Relaxed surfaces of ZrHfC2 (R-3m)

Miller indices refer to the conventional cell with roughly a = 3.3 Å, c = 16.1 Å. A slab's termination, or an adsorbate's site, needn't be the most stable one. Unless it was free, the lattice is the bulk crystal's, which may come from another functional.

A (10-14) slab (8 C, 4 Hf and 4 Zr atoms), relaxed in r2SCAN:
16
Lattice="3.3063 0 0 0 6.6127 0 0 0 22.0375" pbc="T T F"
C 0 3.327 7.522
C 0 6.591 7.538
Zr 1.653 1.649 7.584
Hf 1.653 4.962 7.614
C 1.653 1.636 9.847
C 1.653 4.977 9.836
Hf 0 0.002 9.866
Zr 0 3.303 9.868
C 0 0.017 12.19
Hf 1.653 1.651 12.172
C 0 3.289 12.202
Zr 1.653 4.963 12.17
Hf 0 3.304 14.424
Zr 0 0.004 14.453
C 1.653 1.675 14.5
C 1.653 4.939 14.515

A (10-14) slab with H added as an adsorbate (16 C, 1 H, 8 Hf and 8 Zr atoms), relaxed in r2SCAN with the first 16 atoms held:
33
Lattice="6.6127 0 0 0 6.6127 0 0 0 22.0375" pbc="T T F"
Zr 1.653 1.649 6.334
Zr 4.96 1.649 6.334
C 0 3.327 6.272
C 3.306 3.327 6.272
C 0 6.591 6.288
C 3.306 6.591 6.288
Hf 1.653 4.962 6.364
Hf 4.96 4.962 6.364
Hf 0 0.002 8.616
Hf 3.306 0.002 8.616
C 1.653 1.636 8.597
C 4.96 1.636 8.597
Zr 0 3.303 8.618
Zr 3.306 3.303 8.618
C 1.653 4.977 8.586
C 4.96 4.977 8.586
Hf 1.653 1.648 10.895
Hf 4.96 1.651 10.914
Zr 1.653 4.959 10.912
Zr 4.96 4.964 10.912
C 3.308 0.013 10.953
C 6.611 0.013 10.953
C 3.311 3.291 10.97
C 6.608 3.291 10.97
Zr 0.027 0.025 13.182
Zr 3.28 0.025 13.182
Hf 0.027 3.273 13.162
Hf 3.279 3.273 13.162
C 1.653 1.656 13.252
C 4.96 1.659 13.256
C 1.653 4.926 13.271
C 4.96 4.912 13.337
H 4.96 5.225 14.418

A (10-14) slab with Cl added as an adsorbate (16 C, 1 Cl, 8 Hf and 8 Zr atoms), relaxed in r2SCAN with the first 16 atoms held:
33
Lattice="6.6127 0 0 0 6.6127 0 0 0 22.0375" pbc="T T F"
Zr 1.653 1.649 6.334
Zr 4.96 1.649 6.334
C 0 3.327 6.272
C 3.306 3.327 6.272
C 0 6.591 6.288
C 3.306 6.591 6.288
Hf 1.653 4.962 6.364
Hf 4.96 4.962 6.364
Hf 0 0.002 8.616
Hf 3.306 0.002 8.616
C 1.653 1.636 8.597
C 4.96 1.636 8.597
Zr 0 3.303 8.618
Zr 3.306 3.303 8.618
C 1.653 4.977 8.586
C 4.96 4.977 8.586
C 3.306 0.017 10.921
Hf 1.639 1.663 10.943
Hf 4.973 1.663 10.943
C 0 3.29 10.908
Zr 1.639 4.949 10.943
Zr 4.973 4.949 10.943
C 0 0.018 10.953
C 3.306 3.29 10.962
Zr 0 0.008 13.235
Zr 3.306 0.005 13.208
C 1.673 1.658 13.213
C 4.94 1.658 13.213
Hf 3.306 3.303 13.196
C 1.67 4.959 13.233
C 4.943 4.959 13.234
Hf 0 3.307 13.432
Cl 0.003 3.269 15.841

A (10-14) slab with Cl added as an adsorbate (16 C, 1 Cl, 8 Hf and 8 Zr atoms), relaxed in r2SCAN with the first 16 atoms held:
33
Lattice="6.6127 0 0 0 6.6127 0 0 0 22.0375" pbc="T T F"
Zr 1.653 1.649 6.334
Zr 4.96 1.649 6.334
C 0 3.327 6.272
C 3.306 3.327 6.272
C 0 6.591 6.288
C 3.306 6.591 6.288
Hf 1.653 4.962 6.364
Hf 4.96 4.962 6.364
Hf 0 0.002 8.616
Hf 3.306 0.002 8.616
C 1.653 1.636 8.597
C 4.96 1.636 8.597
Zr 0 3.303 8.618
Zr 3.306 3.303 8.618
C 1.653 4.977 8.586
C 4.96 4.977 8.586
C 0 0.016 10.89
Hf 1.639 1.636 10.944
Hf 4.973 1.636 10.944
C 3.306 3.288 10.935
Zr 1.639 4.978 10.943
Zr 4.974 4.978 10.943
C 3.306 0.015 10.954
C 0 3.288 10.963
Zr 3.306 0.002 13.237
C 1.669 1.685 13.216
C 4.944 1.685 13.216
Hf 0 3.298 13.198
Hf 3.306 3.301 13.175
C 1.669 4.918 13.235
C 4.944 4.918 13.235
Zr 0 6.611 13.474
Cl 0 0.029 15.901

A (10-14) slab with Cl added as an adsorbate (16 C, 1 Cl, 8 Hf and 8 Zr atoms), relaxed in r2SCAN with the first 16 atoms held:
33
Lattice="6.6127 0 0 0 6.6127 0 0 0 22.0375" pbc="T T F"
Zr 1.653 1.649 6.334
Zr 4.96 1.649 6.334
C 0 3.327 6.272
C 3.306 3.327 6.272
C 0 6.591 6.288
C 3.306 6.591 6.288
Hf 1.653 4.962 6.364
Hf 4.96 4.962 6.364
Hf 0 0.002 8.616
Hf 3.306 0.002 8.616
C 1.653 1.636 8.597
C 4.96 1.636 8.597
Zr 0 3.303 8.618
Zr 3.306 3.303 8.618
C 1.653 4.977 8.586
C 4.96 4.977 8.586
C 3.311 0.016 10.944
C 6.608 0.016 10.944
Hf 1.653 1.641 10.946
Hf 4.96 1.628 10.93
C 0.019 3.288 10.935
C 3.287 3.288 10.935
Zr 1.653 4.974 10.946
Zr 4.96 4.991 10.931
C 4.96 1.762 13.14
Hf 3.323 3.3 13.159
Hf 6.596 3.3 13.159
C 4.96 4.839 13.155
C 1.653 1.636 13.254
C 1.653 4.971 13.271
Zr 3.325 0.001 13.354
Zr 6.594 0.001 13.354
Cl 4.96 0.001 15.53
